Relaxed surfaces of ZnS2SeK4 (P-1)

Miller indices refer to the conventional cell with roughly a = 8.7 Å, b = 7.9 Å, c = 9.1 Å, alpha = 97.2°, beta = 52.0°, gamma = 89.8°. A slab's termination, or an adsorbate's site, needn't be the most stable one. Unless it was free, the lattice is the bulk crystal's, which may come from another functional.

A (010) slab (16 K, 8 S, 4 Se and 4 Zn atoms), relaxed in r2SCAN:
32
Lattice="7.9324 0 0 3.4665 7.8171 0 0 0 31.1515" pbc="T T F"
K 6.219 1.649 7.866
K 2.827 4.318 8.702
Se 3.498 1.302 9.331
Zn 1.135 1.239 9.437
S 3.225 7.265 9.418
S 8.061 3.26 9.802
K 8.118 6.289 10.354
K 6.127 1.427 11.54
K 4.536 6.647 12.198
K 2.341 2.329 12.418
Se 7.628 7.35 13.409
S 7.833 1.106 14.146
K 7.764 4.231 14.083
S 2.915 4.921 14.156
Zn 9.847 7.041 14.596
K 4.491 2.005 15.48
K 5.18 6.626 15.672
Zn 7.756 1.589 16.555
S 6.756 3.709 16.995
S 9.77 7.524 17.006
K 9.839 4.4 17.068
Se 2.043 1.28 17.742
K 7.33 6.301 18.734
K 5.134 1.983 18.953
K 3.544 7.203 19.611
K 1.553 2.341 20.798
S 9.543 5.371 21.35
S 6.445 1.365 21.734
Zn 8.536 7.391 21.714
Se 6.172 7.328 21.821
K 6.844 4.312 22.45
K 3.451 6.981 23.285

A (011) slab (24 K, 12 S, 6 Se and 6 Zn atoms), relaxed in r2SCAN with the first 20 atoms held:
48
Lattice="8.5512 0 0 -3.1943 11.3009 0 0 0 30.2767" pbc="T T F"
K 5.629 3.562 12.018
S 2.855 2.241 12.525
S 2.502 9.06 12.766
K -0.272 7.739 13.273
S -2.245 10.129 13.541
Zn 3.988 10.746 13.514
K 4.879 7.141 13.673
K 0.56 11.128 14.32
Se -1.194 4.918 14.543
K 0.449 2.049 14.621
Se 6.53 0.348 15.733
K 4.886 3.217 15.656
K 1.581 5.438 15.957
K 5.813 9.425 16.603
S 4.386 6.438 16.735
Zn 6.704 5.82 16.763
K 2.413 8.828 17.004
S -0.361 7.506 17.511
S 2.481 3.025 17.751
K -0.293 1.703 18.259
K 2.763 2.345 7.852
S 0.663 4.723 8.62
S 5.457 3.222 8.691
K 8.023 1.642 8.756
K -0.087 7.96 8.991
Zn 7.009 4.78 9.093
K 3.556 5.491 9.451
Se -1.22 10.981 9.454
Se 6.321 6.47 10.694
K 4.759 0.384 10.822
K 4.94 9.351 10.756
K 0.499 4.102 11.739
Zn 1.383 0.576 11.751
S 7.619 1.166 11.801
K 4.836 1.163 18.538
S 6.268 4.099 18.476
Zn 3.953 4.69 18.525
K 0.577 4.881 19.455
K 5.753 7.216 19.52
Se 4.371 10.097 19.582
Se 3.362 5.585 20.823
K -1.414 11.076 20.826
Zn 6.877 0.485 21.183
K 2.229 8.607 21.286
K 5.864 3.624 21.52
S -0.121 2.044 21.586
S 4.672 0.543 21.657
K 2.572 2.92 22.424
